Relaxed structures from a DFT study of IrCl(CO)3 adsorbed on Si-terminated IrSi(011) (axes b < a < c)

They can include metastable forms and reference structures, such as a clean host or a free molecule. Learned potentials proposed many of the starting structures, and made any amorphous part.

A slab (C3ClIr49O3Si48), relaxed in rev-vdW-DF2 with the first 48 atoms held:
104
Lattice="13.176 0 0 -5.5698 11.9409 0 0 0 25" pbc="T T F"
Si 6.923 2.416 6
Si -0.296 2.818 6
Si 2.237 5.401 6
Si 8.194 5.803 6
Si -2.449 8.386 6
Si 3.507 8.788 6
Si 6.04 11.371 6
Si -1.179 11.774 6
Ir 0.398 0.6 6.788
Ir 4.62 2.107 6.788
Ir 8.888 3.585 6.788
Ir -0.066 5.092 6.788
Ir 4.201 6.571 6.788
Ir 8.423 8.078 6.788
Ir -0.485 9.556 6.788
Ir 3.737 11.063 6.788
Ir 6.696 0.194 7.05
Ir 10.963 1.672 7.05
Ir 2.009 3.179 7.05
Ir 6.277 4.657 7.05
Ir -2.677 6.164 7.05
Ir 1.59 7.643 7.05
Ir 5.812 9.15 7.05
Ir -3.096 10.628 7.05
Si 2.703 0.961 7.837
Si 8.66 1.364 7.837
Si 11.193 3.947 7.837
Si 3.973 4.349 7.837
Si 6.506 6.932 7.837
Si -0.713 7.334 7.837
Si 1.82 9.917 7.837
Si 7.777 10.319 7.837
Si 12.434 0.724 8.916
Si 5.215 1.126 8.916
Si 7.747 3.709 8.916
Si 0.528 4.111 8.916
Si 3.061 6.694 8.916
Si 9.018 7.096 8.916
Si -1.625 9.68 8.916
Si 4.331 10.082 8.916
Ir 10.131 0.415 9.704
Ir 1.222 1.894 9.704
Ir 5.444 3.401 9.704
Ir 9.712 4.879 9.704
Ir 0.758 6.386 9.704
Ir 5.025 7.864 9.704
Ir -3.929 9.371 9.704
Ir 0.339 10.849 9.704
Ir -1.371 2.972 9.882
Ir 2.838 4.485 9.915
Ir 7.113 5.962 9.906
Ir -1.852 7.471 9.911
Ir 2.428 8.945 9.896
Ir 6.637 10.46 9.911
Ir -2.25 11.933 9.905
Ir 7.515 1.474 9.996
Si 3.506 2.271 10.738
Si 9.52 2.654 10.709
Si -1.176 5.25 10.743
Si 4.816 5.648 10.733
Si 7.305 8.245 10.742
Si 0.132 8.631 10.704
Si -4.55 11.609 10.724
Si 2.653 11.203 10.755
Si 0.13 2.146 11.868
Si 6.135 2.486 11.888
Si 8.595 5.125 11.888
Si 1.444 5.456 11.875
Si 3.902 8.161 11.885
Si -3.269 8.452 11.869
Si -0.707 11.122 11.907
Si 5.211 11.458 11.897
Ir 11.006 1.868 12.504
Ir 1.593 7.808 12.507
Ir -3.072 10.795 12.547
Ir 2.157 3.268 12.608
Ir 6.284 4.836 12.564
Ir -2.533 6.249 12.585
Ir 5.953 9.258 12.592
Ir -1.026 8.826 12.741
Ir 4.163 1.359 12.802
Ir 8.39 2.861 12.751
Ir -0.488 4.327 12.81
Ir 3.68 5.883 12.784
Ir 7.985 7.318 12.808
Ir 7.481 11.828 12.772
Ir 3.272 10.37 12.874
Ir 6.791 0.394 12.989
Si 1.841 1.038 13.409
Si 4.402 3.649 13.407
Si 10.344 4.028 13.405
Si -0.278 6.61 13.4
Si 5.65 7.037 13.406
Si 8.216 9.607 13.406
Si 0.908 9.854 13.538
Si 9.218 0.713 13.607
C 6.393 0.762 14.899
Ir 1.938 10.876 15.339
O 5.912 1.574 15.611
C 3.168 9.418 15.633
Cl 9.53 0.723 15.762
O 3.837 8.568 16.034
C 0.822 10.655 16.835
O 0.106 10.434 17.709

A slab (C3ClIr49O3Si48), relaxed in rev-vdW-DF2 with the first 48 atoms held:
104
Lattice="13.176 0 0 -5.5698 11.9409 0 0 0 25" pbc="T T F"
Si 6.923 2.416 6
Si -0.296 2.818 6
Si 2.237 5.401 6
Si 8.194 5.803 6
Si -2.449 8.386 6
Si 3.507 8.788 6
Si 6.04 11.371 6
Si -1.179 11.774 6
Ir 0.398 0.6 6.788
Ir 4.62 2.107 6.788
Ir 8.888 3.585 6.788
Ir -0.066 5.092 6.788
Ir 4.201 6.571 6.788
Ir 8.423 8.078 6.788
Ir -0.485 9.556 6.788
Ir 3.737 11.063 6.788
Ir 6.696 0.194 7.05
Ir 10.963 1.672 7.05
Ir 2.009 3.179 7.05
Ir 6.277 4.657 7.05
Ir -2.677 6.164 7.05
Ir 1.59 7.643 7.05
Ir 5.812 9.15 7.05
Ir -3.096 10.628 7.05
Si 2.703 0.961 7.837
Si 8.66 1.364 7.837
Si 11.193 3.947 7.837
Si 3.973 4.349 7.837
Si 6.506 6.932 7.837
Si -0.713 7.334 7.837
Si 1.82 9.917 7.837
Si 7.777 10.319 7.837
Si 12.434 0.724 8.916
Si 5.215 1.126 8.916
Si 7.747 3.709 8.916
Si 0.528 4.111 8.916
Si 3.061 6.694 8.916
Si 9.018 7.096 8.916
Si -1.625 9.68 8.916
Si 4.331 10.082 8.916
Ir 10.131 0.415 9.704
Ir 1.222 1.894 9.704
Ir 5.444 3.401 9.704
Ir 9.712 4.879 9.704
Ir 0.758 6.386 9.704
Ir 5.025 7.864 9.704
Ir -3.929 9.371 9.704
Ir 0.339 10.849 9.704
Ir 3.325 0.006 9.929
Ir -1.371 2.972 9.895
Ir 2.839 4.489 9.918
Ir 7.112 5.958 9.904
Ir -1.859 7.462 9.901
Ir 6.64 10.462 9.916
Ir 7.506 1.492 9.982
Ir 2.441 8.97 9.951
Si 3.522 2.27 10.712
Si 9.526 2.649 10.713
Si -1.174 5.249 10.733
Si 4.823 5.633 10.728
Si 7.318 8.236 10.727
Si 0.124 8.623 10.714
Si 2.604 11.255 10.712
Si -4.544 11.598 10.726
Si 0.108 2.088 11.869
Si 6.126 2.433 11.883
Si 8.583 5.09 11.879
Si 1.435 5.405 11.882
Si 3.88 8.056 11.866
Si -3.26 8.423 11.874
Si -0.718 11.059 11.89
Si 5.181 11.412 11.884
Ir 10.984 1.82 12.539
Ir 2.19 3.177 12.542
Ir 1.556 7.736 12.514
Ir 5.926 9.203 12.54
Ir -3.079 10.767 12.55
Ir 6.277 4.799 12.558
Ir -2.539 6.203 12.573
Ir 8.352 2.815 12.738
Ir -1.019 8.811 12.739
Ir 3.183 10.211 12.718
Ir -0.497 4.268 12.774
Ir 3.67 5.829 12.78
Ir 7.979 7.284 12.786
Ir 7.459 11.777 12.767
Ir 4.192 1.307 12.988
Ir 6.728 0.229 13.131
Si 1.82 0.982 13.432
Si 4.399 3.638 13.415
Si 10.327 3.983 13.403
Si -0.293 6.558 13.401
Si 5.648 6.994 13.407
Si 8.197 9.563 13.397
Si 9.178 0.677 13.516
Si 0.946 9.788 13.697
C 5.453 0.75 14.553
Ir 2.863 11.3 15.207
O 5.256 0.8 15.716
Cl 0.882 9.548 15.847
C 4.4 10.512 15.944
O 5.394 10.097 16.357
C 8.093 0.601 16.598
O 7.981 1.396 17.422

A slab (C3ClIr49O3Si48), relaxed in rev-vdW-DF2 with the first 48 atoms held:
104
Lattice="13.176 0 0 -5.5698 11.9409 0 0 0 25" pbc="T T F"
Si 6.923 2.416 6
Si -0.296 2.818 6
Si 2.237 5.401 6
Si 8.194 5.803 6
Si -2.449 8.386 6
Si 3.507 8.788 6
Si 6.04 11.371 6
Si -1.179 11.774 6
Ir 0.398 0.6 6.788
Ir 4.62 2.107 6.788
Ir 8.888 3.585 6.788
Ir -0.066 5.092 6.788
Ir 4.201 6.571 6.788
Ir 8.423 8.078 6.788
Ir -0.485 9.556 6.788
Ir 3.737 11.063 6.788
Ir 6.696 0.194 7.05
Ir 10.963 1.672 7.05
Ir 2.009 3.179 7.05
Ir 6.277 4.657 7.05
Ir -2.677 6.164 7.05
Ir 1.59 7.643 7.05
Ir 5.812 9.15 7.05
Ir -3.096 10.628 7.05
Si 2.703 0.961 7.837
Si 8.66 1.364 7.837
Si 11.193 3.947 7.837
Si 3.973 4.349 7.837
Si 6.506 6.932 7.837
Si -0.713 7.334 7.837
Si 1.82 9.917 7.837
Si 7.777 10.319 7.837
Si 12.434 0.724 8.916
Si 5.215 1.126 8.916
Si 7.747 3.709 8.916
Si 0.528 4.111 8.916
Si 3.061 6.694 8.916
Si 9.018 7.096 8.916
Si -1.625 9.68 8.916
Si 4.331 10.082 8.916
Ir 10.131 0.415 9.704
Ir 1.222 1.894 9.704
Ir 5.444 3.401 9.704
Ir 9.712 4.879 9.704
Ir 0.758 6.386 9.704
Ir 5.025 7.864 9.704
Ir -3.929 9.371 9.704
Ir 0.339 10.849 9.704
Ir 7.523 1.505 9.905
Ir 2.837 4.494 9.887
Ir 7.11 5.963 9.914
Ir -1.853 7.471 9.913
Ir 2.425 8.939 9.908
Ir 6.656 10.484 9.935
Ir -2.263 11.927 9.91
Ir 11.79 2.964 9.989
Si 3.507 2.28 10.697
Si 9.508 2.64 10.735
Si -1.178 5.269 10.744
Si 4.813 5.632 10.742
Si 7.31 8.247 10.741
Si 0.135 8.611 10.743
Si 2.629 11.23 10.703
Si -4.558 11.625 10.763
Si 0.119 2.104 11.898
Si 6.131 2.496 11.869
Si 8.591 5.134 11.866
Si 1.438 5.476 11.881
Si 3.907 8.091 11.881
Si -3.251 8.46 11.879
Si -0.814 11.048 11.868
Si 5.22 11.489 11.896
Ir 6.794 0.252 12.524
Ir 2.163 3.263 12.507
Ir 6.295 4.819 12.583
Ir -2.541 6.258 12.597
Ir 1.6 7.806 12.6
Ir 5.949 9.249 12.574
Ir -3.111 10.796 12.566
Ir 4.18 1.315 12.723
Ir 3.285 10.293 12.736
Ir 8.374 2.852 12.768
Ir -0.512 4.307 12.789
Ir 3.686 5.853 12.805
Ir 7.983 7.313 12.804
Ir -1.014 8.824 12.796
Ir 11.016 1.815 12.865
Ir 7.482 11.82 12.896
Si 4.392 3.596 13.39
Si 10.288 4.09 13.443
Si -0.275 6.582 13.423
Si 5.656 7.022 13.409
Si 8.217 9.582 13.439
Si 0.959 9.997 13.408
Si 8.916 0.613 13.506
Si 1.925 1.046 13.524
C 10.78 1.136 14.708
O 9.67 0.656 15.152
Ir 12.554 1.192 15.379
Cl 1.936 1.34 15.69
C 7.004 11.394 16.107
C -0.911 2.539 16.701
O 6.919 10.415 16.714
O -1.148 3.252 17.576

A slab (C3ClIr49O3Si48), relaxed in rev-vdW-DF2 with the first 48 atoms held:
104
Lattice="13.176 0 0 -5.5698 11.9409 0 0 0 25" pbc="T T F"
Si 6.923 2.416 6
Si -0.296 2.818 6
Si 2.237 5.401 6
Si 8.194 5.803 6
Si -2.449 8.386 6
Si 3.507 8.788 6
Si 6.04 11.371 6
Si -1.179 11.774 6
Ir 0.398 0.6 6.788
Ir 4.62 2.107 6.788
Ir 8.888 3.585 6.788
Ir -0.066 5.092 6.788
Ir 4.201 6.571 6.788
Ir 8.423 8.078 6.788
Ir -0.485 9.556 6.788
Ir 3.737 11.063 6.788
Ir 6.696 0.194 7.05
Ir 10.963 1.672 7.05
Ir 2.009 3.179 7.05
Ir 6.277 4.657 7.05
Ir -2.677 6.164 7.05
Ir 1.59 7.643 7.05
Ir 5.812 9.15 7.05
Ir -3.096 10.628 7.05
Si 2.703 0.961 7.837
Si 8.66 1.364 7.837
Si 11.193 3.947 7.837
Si 3.973 4.349 7.837
Si 6.506 6.932 7.837
Si -0.713 7.334 7.837
Si 1.82 9.917 7.837
Si 7.777 10.319 7.837
Si 12.434 0.724 8.916
Si 5.215 1.126 8.916
Si 7.747 3.709 8.916
Si 0.528 4.111 8.916
Si 3.061 6.694 8.916
Si 9.018 7.096 8.916
Si -1.625 9.68 8.916
Si 4.331 10.082 8.916
Ir 10.131 0.415 9.704
Ir 1.222 1.894 9.704
Ir 5.444 3.401 9.704
Ir 9.712 4.879 9.704
Ir 0.758 6.386 9.704
Ir 5.025 7.864 9.704
Ir -3.929 9.371 9.704
Ir 0.339 10.849 9.704
Ir 7.518 1.507 9.895
Ir 11.793 2.962 9.901
Ir 2.845 4.508 9.929
Ir 7.113 5.963 9.918
Ir 6.638 10.456 9.904
Ir -2.257 11.932 9.916
Ir -1.834 7.497 9.952
Ir 2.424 8.926 9.982
Si 3.501 2.277 10.726
Si 9.498 2.647 10.733
Si -1.169 5.25 10.714
Si 4.814 5.644 10.711
Si 7.312 8.245 10.729
Si 0.167 8.61 10.713
Si 2.619 11.245 10.712
Si -4.561 11.606 10.727
Si 0.081 2.1 11.874
Si 6.093 2.474 11.868
Si 8.537 5.079 11.882
Si 1.394 5.516 11.889
Si 3.861 8.073 11.883
Si -3.27 8.416 11.866
Si -0.779 11.014 11.884
Si 5.231 11.424 11.879
Ir 6.822 0.276 12.538
Ir 2.128 3.254 12.55
Ir 6.199 4.821 12.542
Ir -2.578 6.174 12.514
Ir -3.095 10.755 12.542
Ir 10.94 1.814 12.573
Ir 5.941 9.21 12.558
Ir -0.515 4.295 12.741
Ir -1.022 8.696 12.72
Ir 3.267 10.252 12.737
Ir 4.16 1.291 12.768
Ir 8.323 2.847 12.774
Ir 7.977 7.283 12.781
Ir 7.474 11.803 12.787
Ir 3.657 5.843 12.985
Ir 1.608 7.685 13.13
Si 9.06 0.595 13.403
Si 1.841 1.024 13.398
Si 4.366 3.557 13.433
Si 10.312 4 13.401
Si 5.682 7.018 13.415
Si 8.197 9.568 13.408
Si 0.982 10.097 13.512
Si -0.462 6.489 13.698
C 2.614 6.74 14.551
Ir 0.108 8.869 15.208
O 2.736 6.573 15.713
Cl -0.659 6.338 15.848
C -1.23 9.957 15.952
O -2.002 10.706 16.368
C 1.391 9.07 16.587
O 2.174 9.292 17.402

A slab (C3ClIr49O3Si48), relaxed in rev-vdW-DF2 with the first 48 atoms held:
104
Lattice="13.176 0 0 -5.5698 11.9409 0 0 0 25" pbc="T T F"
Si 6.923 2.416 6
Si -0.296 2.818 6
Si 2.237 5.401 6
Si 8.194 5.803 6
Si -2.449 8.386 6
Si 3.507 8.788 6
Si 6.04 11.371 6
Si -1.179 11.774 6
Ir 0.398 0.6 6.788
Ir 4.62 2.107 6.788
Ir 8.888 3.585 6.788
Ir -0.066 5.092 6.788
Ir 4.201 6.571 6.788
Ir 8.423 8.078 6.788
Ir -0.485 9.556 6.788
Ir 3.737 11.063 6.788
Ir 6.696 0.194 7.05
Ir 10.963 1.672 7.05
Ir 2.009 3.179 7.05
Ir 6.277 4.657 7.05
Ir -2.677 6.164 7.05
Ir 1.59 7.643 7.05
Ir 5.812 9.15 7.05
Ir -3.096 10.628 7.05
Si 2.703 0.961 7.837
Si 8.66 1.364 7.837
Si 11.193 3.947 7.837
Si 3.973 4.349 7.837
Si 6.506 6.932 7.837
Si -0.713 7.334 7.837
Si 1.82 9.917 7.837
Si 7.777 10.319 7.837
Si 12.434 0.724 8.916
Si 5.215 1.126 8.916
Si 7.747 3.709 8.916
Si 0.528 4.111 8.916
Si 3.061 6.694 8.916
Si 9.018 7.096 8.916
Si -1.625 9.68 8.916
Si 4.331 10.082 8.916
Ir 10.131 0.415 9.704
Ir 1.222 1.894 9.704
Ir 5.444 3.401 9.704
Ir 9.712 4.879 9.704
Ir 0.758 6.386 9.704
Ir 5.025 7.864 9.704
Ir -3.929 9.371 9.704
Ir 0.339 10.849 9.704
Ir 7.513 1.504 9.89
Ir -1.375 2.974 9.897
Ir 2.836 4.5 9.909
Ir 7.112 5.96 9.912
Ir -1.844 7.475 9.915
Ir 6.639 10.461 9.906
Ir -2.259 11.931 9.908
Ir 2.42 8.934 10.002
Si 3.507 2.275 10.727
Si 9.503 2.644 10.716
Si -1.171 5.258 10.727
Si 4.819 5.63 10.744
Si 7.326 8.239 10.733
Si 2.617 11.257 10.718
Si -4.558 11.606 10.727
Si 0.129 8.621 10.758
Si 0.098 2.124 11.872
Si 6.116 2.486 11.864
Si 8.589 5.096 11.887
Si 1.464 5.539 11.896
Si 3.895 8.076 11.878
Si -3.226 8.449 11.879
Si -0.763 11.067 11.883
Si 5.191 11.426 11.916
Ir 6.84 0.279 12.518
Ir 10.963 1.821 12.51
Ir 5.971 9.212 12.546
Ir 2.15 3.268 12.558
Ir 6.296 4.803 12.583
Ir -2.548 6.226 12.575
Ir -3.078 10.786 12.556
Ir 3.282 10.259 12.733
Ir 4.181 1.322 12.781
Ir 8.357 2.821 12.756
Ir -0.498 4.319 12.774
Ir 3.719 5.834 12.824
Ir 8.008 7.297 12.794
Ir -0.975 8.842 12.805
Ir 7.476 11.814 12.78
Ir 1.678 7.764 12.962
Si 1.846 1.043 13.391
Si 4.409 3.589 13.418
Si 10.337 3.979 13.395
Si -0.34 6.586 13.391
Si 5.692 7.004 13.396
Si 8.215 9.585 13.399
Si 9.055 0.607 13.578
Si 0.879 10.134 13.64
C 2.082 7.485 14.94
Ir 2.418 9.451 15.321
Cl 9.184 0.576 15.684
O 2.14 6.556 15.677
C 4.213 9.165 15.976
O 5.272 9.074 16.42
C 1.373 9.684 16.877
O 0.748 9.811 17.837
